Relaxed structures from a DFT study of the gas-phase oxidative addition RhCp(CO) + SiH4 → RhH(SiH3)Cp(CO)

They can include metastable forms and fragments. Learned potentials proposed many of the starting structures.

A free molecule (6 C, 9 H, 1 O, 1 Rh and 1 Si atoms, singlet), relaxed in ωB97X-D3(BJ):
18
pbc="F F F"
Rh -0.253 -0.261 -0.496
C -1.355 -0.939 1.405
H -2.338 -1.409 1.407
C -1.099 0.477 1.488
H -1.853 1.257 1.581
C 0.306 0.67 1.479
H 0.824 1.626 1.544
C 0.925 -0.616 1.33
H 1.997 -0.809 1.304
C -0.113 -1.609 1.33
H 0.035 -2.685 1.251
C -1.448 0.025 -1.881
O -2.168 0.197 -2.751
H 0.498 -1.177 -1.504
Si 1.235 1.061 -1.675
H 1.151 0.928 -3.155
H 1.014 2.506 -1.372
H 2.642 0.758 -1.286
